Relaxed point defects in Mo4N3 (Imm2)

Each is one defect in a periodic cell, named by the atoms that it adds and removes. Nearby atoms may have rearranged, and its site needn't be the most stable one. Unless it was free, the lattice is the bulk crystal's, which may come from another functional.

Rh in place of one Mo atom (Mo47N36Rh), relaxed in r2SCAN:
84
Lattice="0 -7.0982 -7.4926 8.5649 7.0982 0 17.1298 14.1965 14.9853" pbc="T T T"
Mo 1.42 -5.028 -6.206
Mo 5.703 0 -4.882
N 2.852 -2.128 -4.601
N 5.718 -2.124 -4.609
N 8.565 2.132 -4.571
Mo 10 3.542 -3.752
N 4.282 0 -3.283
N 7.123 0 -3.267
Mo 2.872 -1.46 -2.466
Mo 5.712 -1.446 -2.454
Mo 5.712 1.446 -2.454
Mo 8.565 1.442 -2.435
Mo 7.137 3.549 -1.141
Mo 9.993 3.549 -1.141
N 10.071 5.627 -0.908
N 4.279 1.419 -0.849
N 7.134 1.419 -0.84
N 9.996 1.419 -0.84
N 12.844 5.68 -0.849
Mo 2.799 0 -0.027
Mo 14.272 7.098 0.006
Rh 8.565 7.098 0.166
N 5.712 3.557 0.477
N 8.565 3.57 0.459
N 11.418 3.557 0.477
Mo 4.278 2.111 1.291
Mo 7.137 2.107 1.296
Mo 9.993 2.107 1.296
Mo 7.145 5.028 1.286
Mo 9.985 5.028 1.286
Mo 12.843 4.988 1.291
Mo 11.427 7.098 2.611
Mo 14.277 7.098 2.613
Mo 8.565 7.098 2.701
N 8.565 4.966 2.922
N 11.412 4.974 2.884
N 14.278 4.97 2.891
N 11.412 9.222 2.884
N 14.278 9.227 2.891
N 17.13 9.227 2.91
Mo 7.13 3.556 3.741
Mo 10 3.556 3.741
Mo 12.847 10.647 3.761
N 10.007 7.098 4.226
N 12.848 7.098 4.21
N 15.714 7.098 4.22
Mo 14.258 5.638 5.026
Mo 11.418 5.653 5.039
Mo 11.418 8.544 5.039
Mo 14.258 8.558 5.026
Mo 8.565 5.657 5.057
Mo 17.13 8.527 5.069
Mo 12.847 10.647 6.37
Mo 15.702 10.647 6.352
Mo 18.558 10.647 6.352
N 12.85 8.517 6.644
N 15.623 8.57 6.584
N 18.636 8.57 6.584
N 21.415 12.778 6.644
N 15.699 12.777 6.653
N 18.561 12.777 6.653
Mo 14.331 7.098 7.466
Mo 17.13 14.196 7.509
Mo 19.988 14.196 7.499
N 14.277 10.64 7.969
N 17.13 10.627 7.951
N 19.983 10.64 7.969
Mo 12.852 9.209 8.784
Mo 15.709 9.168 8.779
Mo 15.702 12.09 8.788
Mo 18.558 12.09 8.788
Mo 21.416 12.086 8.784
Mo 17.13 14.196 10.121
Mo 19.982 14.196 10.106
N 17.13 12.067 10.403
N 19.982 16.325 10.384
N 22.848 16.321 10.377
Mo 24.26 17.739 11.234
Mo 21.412 17.746 11.254
N 18.546 14.196 11.712
Mo 20.001 15.656 12.519
Mo 17.13 12.768 12.562
Mo 21.412 17.746 13.863
N 24.188 19.823 14.077

Rh in place of one N atom (Mo48N35Rh), relaxed in r2SCAN:
84
Lattice="0 -7.0982 -7.4926 8.5649 7.0982 0 17.1298 14.1965 14.9853" pbc="T T T"
Mo 1.564 -5.018 -6.338
Mo 5.717 0.016 -4.881
N 2.936 -2.076 -4.637
N 5.74 -2.108 -4.607
Rh 8.568 2.426 -4.479
Mo 10.346 3.645 -3.58
N 4.292 0.014 -3.282
N 7.163 -0.01 -3.261
Mo 5.716 -1.448 -2.458
Mo 2.886 -1.399 -2.438
Mo 5.713 1.458 -2.444
Mo 8.568 1.342 -2.3
Mo 12.832 3.552 -1.152
Mo 7.155 3.542 -1.076
Mo 9.981 3.543 -1.076
N 4.287 1.429 -0.865
N 12.868 5.676 -0.852
N 7.117 1.401 -0.793
N 10.019 1.402 -0.793
N 9.997 5.68 -0.824
Mo 11.437 7.086 -0.01
Mo 14.283 7.083 -0.011
N 5.713 3.548 0.47
N 8.568 3.544 0.522
N 11.423 3.548 0.47
Mo 4.32 2.106 1.266
Mo 7.153 2.082 1.314
Mo 9.983 2.081 1.314
Mo 7.149 4.987 1.303
Mo 9.987 4.988 1.303
Mo 12.821 5.004 1.271
Mo 8.568 7.074 2.601
Mo 11.419 7.114 2.611
Mo 14.26 7.104 2.592
N 8.568 4.945 2.913
N 11.396 4.99 2.885
N 14.2 5.022 2.856
N 11.519 9.233 2.859
N 14.308 9.216 2.89
N 17.133 9.211 2.913
Mo 4.384 3.548 3.695
Mo 12.751 3.549 3.695
Mo 15.705 10.64 3.752
Mo 18.56 10.64 3.752
N 9.973 7.088 4.232
N 12.843 7.113 4.21
N 15.685 7.083 4.216
Mo 11.419 5.651 5.034
Mo 17.133 8.53 5.023
Mo 11.423 8.556 5.049
Mo 14.279 8.553 5.027
Mo 8.568 5.634 5.053
Mo 14.249 5.699 5.054
Mo 18.564 10.649 6.35
Mo 15.701 10.65 6.351
N 12.849 8.527 6.628
N 15.714 8.502 6.609
N 18.552 8.502 6.609
N 21.397 12.775 6.641
N 15.702 12.756 6.651
N 18.563 12.755 6.65
Mo 19.98 14.181 7.482
Mo 22.83 14.184 7.483
Mo 17.135 14.138 7.567
N 17.133 10.589 7.937
N 14.238 10.668 7.934
N 20.028 10.668 7.933
Mo 15.572 9.179 8.647
Mo 12.816 9.205 8.759
Mo 15.697 12.085 8.793
Mo 18.569 12.086 8.793
Mo 21.444 12.102 8.764
Mo 17.133 14.166 10.13
Mo 20.006 14.202 10.085
N 17.133 12.06 10.417
N 19.958 16.314 10.383
N 22.747 16.331 10.351
Mo 23.919 17.841 11.405
N 18.581 14.181 11.708
Mo 17.133 12.725 12.527
Mo 19.987 15.651 12.52
Mo 21.433 17.749 13.833
N 24.268 19.876 14.161
Mo 17.132 14.171 14.953
